Relaxed point defects in SnSe2 (R-3m)

Each is one defect in a periodic cell, named by the atoms that it adds and removes. Nearby atoms may have rearranged, and its site needn't be the most stable one. Unless it was free, the lattice is the bulk crystal's, which may come from another functional.

One Se vacancy (Se31Sn16, charge +2), loosely relaxed in r2SCAN+rVV10:
47
Lattice="7.6485 -4.4159 -6.3421 0 8.8317 -6.3421 7.6485 4.4159 6.3421" pbc="T T T"
Se 5.813 1.158 -7.866
Se 9.489 1.162 -7.862
Se 3.903 4.42 -7.886
Se 11.392 4.419 -7.884
Se 5.746 7.639 -7.895
Se 9.558 7.636 -7.906
Sn 5.535 5.627 -6.154
Sn 9.764 5.634 -6.154
Sn 7.648 1.992 -6.105
Se 5.771 3.351 -4.776
Se 9.533 3.351 -4.785
Se 7.647 6.574 -4.829
Se 7.651 -0.127 -4.672
Se 3.74 6.701 -4.676
Se 11.567 6.703 -4.68
Se 3.837 2.209 -1.631
Se 7.648 2.192 -1.61
Se 11.469 2.211 -1.634
Se 5.727 5.519 -1.615
Se 9.574 5.52 -1.602
Se 7.655 8.807 -1.609
Se 5.728 12.123 -1.602
Se 9.573 12.121 -1.615
Sn 3.798 0.031 -0.041
Sn 7.657 0.015 -0.038
Sn 11.491 0.034 -0.041
Sn 1.935 3.275 -0.026
Sn 5.742 3.325 -0.033
Sn 9.559 3.316 -0.032
Sn 13.366 3.277 -0.026
Sn 3.853 6.604 -0.004
Sn 7.644 6.613 -0.022
Sn 11.456 6.607 -0.004
Sn 5.775 9.939 -0.024
Sn 9.527 9.948 -0.023
Se 5.727 1.104 1.523
Se 9.572 1.106 1.536
Se 7.652 4.425 1.549
Se 9.56 7.761 1.545
Se 1.906 1.101 1.56
Se 13.394 1.095 1.552
Se 3.808 4.413 1.558
Se 11.488 4.414 1.555
Se 5.737 7.761 1.556
Se 7.647 11.059 1.551
Se 7.651 6.627 4.747
Sn 7.656 4.412 6.3

One Se vacancy (Se31Sn16, charge -1, atomic moments summing to 0.6 μB), relaxed in r2SCAN+rVV10:
47
Lattice="7.6485 -4.4159 -6.3421 0 8.8317 -6.3421 7.6485 4.4159 6.3421" pbc="T T T"
Se 3.918 4.456 -7.874
Se 11.393 4.454 -7.878
Se 5.741 7.589 -7.836
Se 9.562 7.598 -7.842
Sn 7.652 2.351 -6.55
Sn 3.839 2.182 -6.344
Sn 7.652 8.789 -6.324
Sn 5.523 5.574 -6.019
Sn 9.774 5.57 -6.027
Se 7.649 0.155 -4.918
Se 5.777 -3.257 -4.787
Se 9.522 -3.252 -4.785
Se 5.726 9.91 -4.752
Se 9.575 9.915 -4.751
Se 5.627 3.321 -4.658
Se 9.672 3.319 -4.655
Se 7.647 6.541 -4.691
Se 3.663 6.757 -4.656
Se 11.635 6.755 -4.661
Se 2.085 5.434 -1.699
Se 13.216 5.436 -1.7
Se 3.864 2.166 -1.623
Se 7.652 2.158 -1.589
Se 11.434 2.167 -1.627
Se 5.745 5.511 -1.58
Se 9.556 5.506 -1.584
Se 7.651 8.814 -1.638
Se 5.721 12.12 -1.606
Se 9.581 12.121 -1.61
Sn 1.9 3.341 -0.078
Sn 13.4 3.34 -0.082
Sn 3.8 0.04 -0.011
Sn 11.498 0.041 -0.012
Sn 5.75 3.29 -0.007
Sn 9.551 3.29 -0.008
Sn 3.81 6.6 0.001
Sn 7.653 6.597 -0.008
Sn 5.785 9.927 -0.028
Sn 9.516 9.929 -0.027
Se 3.821 4.372 1.56
Se 7.652 4.379 1.592
Se 11.478 4.372 1.558
Se 5.753 7.736 1.553
Se 9.55 7.735 1.555
Se 7.647 11.065 1.557
Se 7.653 6.624 4.666
Sn 7.652 4.445 6.281

One Sn vacancy (Se32Sn15, charge -4), relaxed in r2SCAN+rVV10:
47
Lattice="7.6485 -4.4159 -6.3421 0 8.8317 -6.3421 7.6485 4.4159 6.3421" pbc="T T T"
Se 7.65 2.264 -11.125
Se 2.112 7.63 -8.038
Se 13.187 7.629 -8.04
Se 3.833 4.37 -7.904
Se 7.65 4.384 -7.895
Se 11.465 4.37 -7.899
Se 5.755 7.738 -7.904
Se 9.547 7.742 -7.903
Sn 5.709 5.527 -6.351
Sn 9.587 5.529 -6.35
Sn 7.649 2.147 -6.342
Sn 1.829 5.676 -6.348
Se 5.768 3.322 -4.766
Se 9.533 3.321 -4.769
Se 7.647 6.587 -4.766
Se 7.647 -0.001 -4.73
Se 3.848 6.627 -4.742
Se 11.45 6.626 -4.743
Se 3.853 2.208 -1.608
Se 7.65 2.241 -1.589
Se 11.447 2.208 -1.611
Se 5.765 5.514 -1.593
Se 9.534 5.516 -1.588
Se 7.651 8.832 -1.625
Se 1.916 5.442 -1.54
Se 13.384 5.442 -1.541
Sn 3.703 -0.001 -0.007
Sn 7.649 -0.001 -0.006
Sn 11.597 -0.001 -0.009
Sn 1.825 3.158 -0.01
Sn 13.474 3.156 -0.012
Sn 5.716 3.311 -0.004
Sn 9.584 3.309 -0.003
Sn 3.827 6.623 -0.007
Sn 11.475 6.626 -0.007
Sn 7.647 6.684 -0.013
Sn 5.823 10.093 -0.006
Se 5.752 1.095 1.543
Se 9.546 1.096 1.545
Se 3.831 4.46 1.545
Se 7.649 4.451 1.549
Se 11.467 4.463 1.543
Se 5.734 7.81 1.525
Se 9.561 7.807 1.524
Se 2.11 1.204 1.677
Se 13.187 1.204 1.678
Se 7.651 6.572 4.761

One Sn vacancy (Se32Sn15, charge -2, atomic moments summing to 1.3 μB), loosely relaxed in r2SCAN+rVV10:
47
Lattice="7.6485 -4.4159 -6.3421 0 8.8317 -6.3421 7.6485 4.4159 6.3421" pbc="T T T"
Se 2.001 7.694 -7.965
Se 13.275 7.68 -7.979
Se 3.826 4.384 -7.896
Se 7.648 4.396 -7.925
Se 11.468 4.384 -7.9
Se 5.744 7.733 -7.912
Se 9.548 7.73 -7.918
Sn 7.649 2.18 -6.363
Sn 9.568 5.52 -6.351
Sn 5.728 5.522 -6.35
Sn 1.867 5.623 -6.338
Sn 13.438 5.619 -6.343
Sn 3.736 8.827 -6.345
Sn 7.652 8.825 -6.348
Se 7.647 0.008 -4.77
Se 5.752 3.317 -4.782
Se 9.544 3.317 -4.781
Se 1.916 3.362 -4.786
Se 13.386 3.363 -4.785
Se 3.855 6.626 -4.75
Se 7.648 6.611 -4.77
Se 11.447 6.63 -4.765
Se 3.854 2.201 -1.592
Se 7.649 2.221 -1.566
Se 11.448 2.206 -1.607
Se 1.916 5.476 -1.57
Se 5.761 5.519 -1.584
Se 9.538 5.517 -1.583
Se 13.384 5.475 -1.572
Se 7.656 8.824 -1.586
Sn 11.556 0.004 -0.013
Sn 1.864 3.217 -0.018
Sn 13.435 3.211 -0.02
Sn 5.722 3.324 -0.003
Sn 9.582 3.318 -0.004
Sn 3.83 6.623 -0.007
Sn 11.47 6.617 -0.006
Sn 7.649 6.652 0.006
Se 5.752 1.104 1.549
Se 7.649 11.141 1.508
Se 9.55 1.106 1.553
Se 13.292 1.141 1.602
Se 2.013 1.152 1.616
Se 7.652 4.434 1.567
Se 11.48 4.443 1.554
Se 3.822 4.452 1.552
Se 7.653 6.53 4.814

One Sn vacancy (Se32Sn15, charge -3, atomic moments summing to 0.6 μB), relaxed in r2SCAN+rVV10:
47
Lattice="7.6485 -4.4159 -6.3421 0 8.8317 -6.3421 7.6485 4.4159 6.3421" pbc="T T T"
Se 7.64 2.343 -11.18
Se 13.11 7.56 -8.106
Se 9.539 1.006 -7.878
Se 11.446 4.344 -7.903
Se 3.811 4.414 -7.887
Se 7.63 4.389 -7.916
Se 5.681 7.74 -7.88
Sn 9.567 5.511 -6.361
Sn 7.642 2.166 -6.347
Sn 5.72 5.524 -6.337
Sn 1.849 5.649 -6.326
Sn 3.727 8.852 -6.285
Se 7.63 -0.002 -4.752
Se 5.743 3.306 -4.768
Se 9.528 3.315 -4.774
Se 1.92 3.358 -4.795
Se 7.654 6.597 -4.77
Se 11.442 6.622 -4.787
Se 3.851 6.619 -4.728
Se 1.949 -1.067 -1.552
Se 9.49 -1.094 -1.573
Se 3.862 2.211 -1.574
Se 7.644 2.236 -1.582
Se 11.448 2.214 -1.633
Se 5.772 5.518 -1.589
Se 9.554 5.53 -1.585
Se 13.382 5.473 -1.57
Se 7.672 8.833 -1.609
Sn 11.569 -0.016 -0.072
Sn 7.651 0 -0.006
Sn 1.844 3.178 0.013
Sn 13.445 3.187 -0.03
Sn 5.73 3.327 0.005
Sn 9.582 3.309 -0.019
Sn 3.827 6.623 -0.007
Sn 11.477 6.622 -0.008
Sn 7.651 6.669 -0.01
Sn 5.811 10.068 -0.029
Se 9.616 1.096 1.527
Se 13.349 1.07 1.536
Se 11.485 4.418 1.536
Se 5.757 7.829 1.527
Se 5.809 1.096 1.555
Se 7.671 4.445 1.558
Se 3.851 4.49 1.55
Se 2.188 1.274 1.753
Se 7.657 6.496 4.825

One Sn vacancy (Se32Sn15, charge -1, atomic moments summing to 0.6 μB), loosely relaxed in r2SCAN+rVV10:
47
Lattice="7.6485 -4.4159 -6.3421 0 8.8317 -6.3421 7.6485 4.4159 6.3421" pbc="T T T"
Se 9.526 0.992 -7.869
Se 5.755 1.101 -7.939
Se 3.866 4.385 -7.937
Se 7.629 4.375 -7.915
Se 7.627 -2.349 -7.775
Se 5.536 7.724 -7.812
Sn 9.592 5.517 -6.403
Sn 3.858 2.166 -6.343
Sn 7.662 2.177 -6.321
Sn 2.021 5.367 -6.311
Sn 5.759 5.513 -6.312
Sn 9.491 -1.201 -6.227
Sn 3.742 8.859 -6.043
Se 0.228 7.17 -5.334
Se 11.553 6.642 -4.901
Se 11.524 0.126 -4.765
Se 5.732 3.302 -4.754
Se 9.56 3.355 -4.782
Se 7.696 6.609 -4.785
Se 7.585 0.026 -4.721
Se 3.839 6.53 -4.67
Se 5.86 9.929 -4.698
Se 9.801 -3.086 -4.455
Se 11.459 2.254 -1.674
Se 3.793 8.711 -1.653
Se 9.414 -1.106 -1.612
Se 7.606 2.214 -1.592
Se 5.755 5.47 -1.582
Se 9.576 5.522 -1.575
Se 7.772 8.786 -1.633
Se 3.794 2.118 -1.455
Se 9.052 12.189 -1.017
Sn 5.772 10.037 -0.286
Sn 11.553 0.001 -0.181
Sn 7.635 0.007 -0.005
Sn 5.727 3.302 0.043
Sn 9.564 3.28 -0.047
Sn 13.398 3.28 -0.041
Sn 3.833 6.631 -0.019
Sn 7.633 6.62 -0.018
Se 13.444 1.071 1.401
Se 9.663 1.089 1.502
Se 5.822 7.931 1.474
Se 7.691 4.432 1.566
Se 11.462 4.397 1.551
Se 9.567 7.677 1.611
Se 5.446 3.2 4.444

One interstitial Se atom (Se33Sn16, charge -2), relaxed in r2SCAN+rVV10:
49
Lattice="7.6485 -4.4159 -6.3421 0 8.8317 -6.3421 7.6485 4.4159 6.3421" pbc="T T T"
Sn 7.652 4.367 -12.53
Se 7.688 2.146 -10.988
Se 5.765 5.546 -11.013
Se 7.648 4.443 -7.96
Se 5.777 7.69 -7.956
Se 11.476 4.41 -7.902
Se 9.567 7.683 -7.912
Se 13.444 7.617 -7.767
Sn 9.471 -1.145 -6.41
Sn 7.622 2.204 -6.414
Sn 11.393 2.206 -6.378
Sn 5.738 5.507 -6.357
Sn 1.926 5.516 -6.32
Sn 9.548 5.524 -6.328
Sn 3.82 8.763 -6.315
Sn 7.669 8.758 -6.332
Sn 13.385 5.441 -6.201
Sn 11.488 8.774 -6.211
Se 7.606 -0.026 -4.8
Se 5.727 3.292 -4.792
Se 1.986 3.358 -4.788
Se 9.486 3.379 -4.797
Se 9.56 -3.272 -4.718
Se 3.859 6.568 -4.719
Se 7.617 6.61 -4.737
Se 10.869 0.238 -4.565
Se 11.438 6.534 -4.645
Se 3.747 2.194 -1.651
Se 1.881 5.475 -1.661
Se 9.597 5.476 -1.651
Se 13.372 5.473 -1.656
Se 11.505 2.136 -1.597
Se 7.725 2.161 -1.639
Se 5.738 5.464 -1.584
Se 7.649 8.833 -1.555
Se 11.476 8.838 -1.601
Se 9.504 12.108 -1.548
Sn 5.737 3.148 -0.294
Sn 9.647 3.267 -0.058
Sn 11.493 6.605 -0.058
Sn 13.387 3.282 -0.024
Sn 7.722 6.611 -0.02
Se 5.787 1.088 1.509
Se 9.511 1.119 1.608
Se 11.517 4.372 1.55
Se 5.727 7.629 1.594
Se 8.204 4.607 1.772
Se 5.686 4.368 2.041
Se 7.617 6.518 4.762

One interstitial Se atom (Se33Sn16, charge -1, atomic moments summing to 0.6 μB), relaxed in r2SCAN+rVV10:
49
Lattice="7.6485 -4.4159 -6.3421 0 8.8317 -6.3421 7.6485 4.4159 6.3421" pbc="T T T"
Sn 7.649 4.361 -12.523
Se 7.687 2.142 -10.991
Se 5.752 5.537 -11.012
Se 7.642 4.437 -7.96
Se 5.753 7.702 -7.959
Se 9.597 7.691 -7.893
Se 13.416 7.625 -7.745
Sn 9.477 -1.148 -6.412
Sn 7.623 2.21 -6.412
Sn 11.396 2.212 -6.375
Sn 5.737 5.511 -6.363
Sn 1.926 5.509 -6.322
Sn 9.55 5.511 -6.336
Sn 3.82 8.758 -6.326
Sn 7.665 8.755 -6.34
Sn 13.386 5.433 -6.198
Sn 11.49 8.782 -6.2
Se 7.608 -0.023 -4.813
Se 5.731 3.295 -4.802
Se 1.985 3.354 -4.791
Se 9.486 3.371 -4.799
Se 7.626 6.607 -4.752
Se 9.585 -3.289 -4.733
Se 3.854 6.591 -4.736
Se 11.434 6.554 -4.66
Se 10.873 0.243 -4.58
Se 11.503 2.115 -1.583
Se 3.757 2.173 -1.638
Se 7.724 2.165 -1.632
Se 1.879 5.485 -1.645
Se 5.736 5.48 -1.576
Se 9.593 5.485 -1.639
Se 13.38 5.48 -1.641
Se 3.836 8.821 -1.563
Se 11.476 8.837 -1.601
Se 7.645 8.817 -1.546
Se 9.512 12.109 -1.537
Sn 5.739 3.158 -0.296
Sn 9.651 3.271 -0.057
Sn 11.493 6.608 -0.057
Sn 13.38 3.282 -0.019
Sn 7.719 6.61 -0.014
Se 5.765 1.08 1.485
Se 9.52 1.112 1.596
Se 11.516 4.384 1.55
Se 5.729 7.619 1.593
Se 8.204 4.617 1.761
Se 5.688 4.363 2.039
Se 7.614 6.516 4.775

One interstitial Sn atom (Se32Sn17, charge +4), relaxed in r2SCAN+rVV10:
49
Lattice="7.6485 -4.4159 -6.3421 0 8.8317 -6.3421 7.6485 4.4159 6.3421" pbc="T T T"
Se 7.641 2.265 -11.099
Se 11.484 4.545 -7.996
Se 9.695 7.654 -7.968
Se 7.648 4.413 -7.946
Se 13.398 7.701 -7.876
Sn 7.608 2.214 -6.395
Sn 5.716 5.485 -6.379
Sn 9.475 -1.028 -6.319
Sn 9.537 5.49 -6.336
Sn 3.831 8.715 -6.292
Sn 13.403 5.485 -6.243
Sn 11.471 8.848 -6.221
Se 7.649 6.723 -4.855
Se 5.774 -3.289 -4.762
Se 7.555 0.01 -4.791
Se 5.73 3.319 -4.799
Se 9.618 3.262 -4.845
Se 3.768 6.546 -4.762
Se 9.623 -3.236 -4.686
Se 11.454 6.609 -4.749
Se 11.148 0.261 -4.617
Se 5.769 9.576 -4.627
Se 7.835 2.081 -1.873
Se 5.756 5.735 -1.876
Se 5.701 -1.12 -1.617
Se 11.527 2.132 -1.564
Se 0.053 2.154 -1.562
Se 1.911 5.49 -1.635
Se 9.524 5.48 -1.634
Se 13.389 5.489 -1.643
Se 11.443 8.814 -1.609
Se 7.635 8.882 -1.575
Se 1.915 -1.069 -1.55
Se 3.852 2.204 -1.442
Sn 5.981 3.448 -0.74
Sn 7.644 0.013 -0.177
Sn 3.84 6.643 -0.2
Sn 9.61 3.319 -0.075
Sn 11.473 6.615 -0.059
Sn 7.682 6.655 -0.055
Sn 0.067 0.036 0.048
Sn 13.353 3.34 -0.022
Sn 9.55 9.89 0.008
Se 7.339 4.241 1.324
Se 9.459 1.139 1.489
Se 5.687 7.631 1.498
Se 11.386 4.448 1.555
Se 9.533 7.661 1.566
Sn 4.128 2.423 2.907

One interstitial Sn atom (Se32Sn17, charge +2), loosely relaxed in r2SCAN+rVV10:
49
Lattice="7.6485 -4.4159 -6.3421 0 8.8317 -6.3421 7.6485 4.4159 6.3421" pbc="T T T"
Se 7.683 2.246 -11.058
Se 5.739 1.098 -7.919
Se 3.83 4.421 -7.919
Se 7.689 4.442 -7.871
Se 5.767 7.705 -7.945
Se 9.562 7.692 -7.854
Se 11.471 4.432 -7.834
Se 13.389 7.696 -7.847
Sn 7.636 2.215 -6.342
Sn 1.935 5.514 -6.326
Sn 5.724 5.514 -6.325
Sn 9.507 5.492 -6.179
Sn 13.438 5.487 -6.185
Sn 11.47 8.895 -6.221
Se 7.684 -0.025 -4.83
Se 1.91 3.323 -4.756
Se 5.733 3.318 -4.761
Se 3.83 6.699 -4.775
Se 5.774 -3.293 -4.741
Se 9.569 3.267 -4.715
Se 7.614 6.663 -4.706
Se 11.476 6.651 -4.725
Se 11.474 2.136 -1.583
Se 3.827 2.183 -1.638
Se 7.685 2.172 -1.63
Se 9.562 5.511 -1.593
Se 1.915 5.565 -1.625
Se 5.738 5.57 -1.633
Se 9.528 12.12 -1.608
Se 7.619 8.856 -1.526
Sn 1.871 3.339 -0.162
Sn 5.785 3.343 -0.169
Sn 3.822 -0.05 -0.127
Sn 0.006 0.001 -0.001
Sn 7.655 -0.003 -0.003
Sn 9.587 3.319 -0.023
Sn 13.361 3.314 -0.021
Sn 3.828 6.624 -0.001
Sn 7.67 6.622 -0.004
Sn 11.467 6.625 -0.002
Se 1.909 1.139 1.513
Se 5.747 1.137 1.502
Se 3.828 4.403 1.493
Se 7.614 4.387 1.516
Se 9.527 1.133 1.605
Se 11.475 4.416 1.576
Se 5.741 7.679 1.625
Sn 3.831 2.207 3.168
Se 7.618 6.589 4.714

One interstitial Sn atom (Se32Sn17, charge +3, atomic moments summing to 0.7 μB), relaxed in r2SCAN+rVV10:
49
Lattice="7.6485 -4.4159 -6.3421 0 8.8317 -6.3421 7.6485 4.4159 6.3421" pbc="T T T"
Se 7.695 4.423 -7.934
Se 11.469 4.461 -7.915
Se 9.594 7.683 -7.916
Se 13.363 7.694 -7.894
Sn 7.63 2.206 -6.391
Sn 5.725 5.503 -6.405
Sn 9.509 5.488 -6.247
Sn 13.433 5.49 -6.227
Sn 11.474 8.887 -6.232
Se 7.693 -0.013 -4.852
Se 3.82 6.693 -4.868
Se 5.787 -3.284 -4.772
Se 5.746 3.336 -4.819
Se 9.585 3.267 -4.781
Se 11.468 6.633 -4.763
Se 0.029 6.686 -4.769
Se 7.62 6.691 -4.794
Se 5.767 -1.129 -1.668
Se 3.824 2.201 -1.683
Se 7.686 2.155 -1.678
Se 1.933 5.552 -1.66
Se 5.722 5.564 -1.665
Se 11.467 2.134 -1.583
Se 9.547 5.5 -1.628
Se 13.398 5.496 -1.626
Se 7.588 8.848 -1.585
Se 11.468 8.818 -1.637
Sn 3.823 -0.043 -0.195
Sn 1.866 3.334 -0.182
Sn 5.789 3.329 -0.212
Sn 7.649 -0.002 -0.082
Sn 3.825 6.625 -0.058
Sn 11.471 6.627 -0.051
Sn 0.021 0.012 -0.022
Sn 9.573 3.333 -0.045
Sn 13.364 3.328 -0.042
Sn 7.672 6.628 -0.043
Sn 9.565 9.908 -0.05
Se 1.954 1.15 1.492
Se 5.721 1.131 1.47
Se 9.496 1.127 1.547
Se 3.823 4.384 1.478
Se 7.588 4.393 1.484
Se 11.463 4.443 1.54
Se 9.555 7.742 1.542
Se 5.709 7.674 1.568
Sn 3.875 2.218 3.12
Se 9.512 3.284 4.698
Se 7.616 6.563 4.694

Sn in place of one Se atom (Se31Sn17, charge -2), relaxed in r2SCAN+rVV10:
48
Lattice="7.6485 -4.4159 -6.3421 0 8.8317 -6.3421 7.6485 4.4159 6.3421" pbc="T T T"
Sn 7.651 2.896 -8.314
Se 7.649 -2.126 -7.938
Sn 5.728 -1.071 -6.317
Sn 9.569 -1.069 -6.314
Sn 3.83 2.274 -6.33
Sn 11.472 2.274 -6.323
Sn 5.838 5.548 -6.321
Sn 9.451 5.542 -6.337
Sn 7.653 8.825 -6.333
Sn 7.649 2.344 -5.465
Se 11.468 6.632 -4.858
Se 5.766 -3.323 -4.777
Se 9.533 -3.32 -4.772
Se 3.803 0.056 -4.76
Se 11.495 0.056 -4.757
Se 3.823 6.636 -4.847
Se 7.647 -0.125 -4.606
Se 7.65 6.822 -4.579
Se 5.488 3.361 -4.431
Se 9.809 3.361 -4.432
Se 9.561 -0.982 -1.656
Se 2.05 5.501 -1.677
Se 13.254 5.497 -1.679
Se 3.883 8.744 -1.703
Se 11.421 8.747 -1.704
Se 7.654 8.863 -1.653
Se 5.74 -0.981 -1.65
Se 3.785 2.224 -1.585
Se 7.648 2.218 -1.573
Se 11.516 2.226 -1.592
Se 5.733 5.541 -1.584
Se 9.565 5.541 -1.584
Sn 5.679 9.935 -0.152
Sn 9.622 9.939 -0.153
Sn 3.852 0.019 -0.046
Sn 11.441 0.022 -0.048
Sn 5.742 3.348 -0.008
Sn 9.56 3.344 -0.012
Sn 7.649 6.644 -0.031
Se 7.649 11.043 1.434
Se 5.773 7.793 1.544
Se 9.528 7.794 1.537
Se 5.721 1.164 1.565
Se 9.577 1.166 1.572
Se 7.654 4.459 1.589
Se 5.735 3.366 4.682
Se 9.563 3.365 4.675
Sn 7.652 4.471 6.246

Sn in place of one Se atom (Se31Sn17, charge -1, atomic moments summing to 0.6 μB), relaxed in r2SCAN+rVV10:
48
Lattice="7.6485 -4.4159 -6.3421 0 8.8317 -6.3421 7.6485 4.4159 6.3421" pbc="T T T"
Sn 7.663 2.89 -8.348
Se 7.652 -2.125 -7.971
Se 3.966 4.421 -7.912
Se 5.755 7.702 -7.903
Sn 9.458 5.5 -6.432
Sn 5.738 -1.073 -6.346
Sn 9.56 -1.054 -6.337
Sn 3.831 2.237 -6.331
Sn 11.492 2.272 -6.322
Sn 7.675 8.825 -6.332
Sn 5.646 5.666 -6.048
Sn 7.686 2.346 -5.502
Se 11.419 6.616 -4.892
Se 9.51 -3.287 -4.791
Se 3.832 0.045 -4.762
Se 3.658 6.734 -4.724
Se 7.62 -0.11 -4.618
Se 7.605 6.756 -4.589
Se 5.511 3.407 -4.468
Se 9.82 3.365 -4.453
Se 9.552 -0.967 -1.678
Se 2.055 5.511 -1.692
Se 13.253 5.49 -1.695
Se 3.915 8.739 -1.719
Se 7.692 8.837 -1.67
Se 3.819 2.214 -1.597
Se 7.639 2.205 -1.571
Se 11.508 2.219 -1.591
Se 5.742 5.532 -1.581
Se 9.577 5.55 -1.59
Sn 5.684 9.932 -0.165
Sn 11.441 0.009 -0.061
Sn 9.583 9.945 -0.136
Sn 3.827 0.055 -0.033
Sn 5.752 3.349 -0.003
Sn 9.563 3.33 -0.007
Sn 7.657 6.636 -0.031
Se 7.614 11.051 1.412
Se 13.418 1.094 1.527
Se 5.792 7.801 1.535
Se 9.547 7.799 1.529
Se 9.583 1.141 1.583
Se 5.728 1.155 1.558
Se 3.845 4.466 1.57
Se 7.667 4.455 1.589
Se 9.594 3.345 4.675
Se 5.74 3.351 4.663
Sn 7.649 4.476 6.202
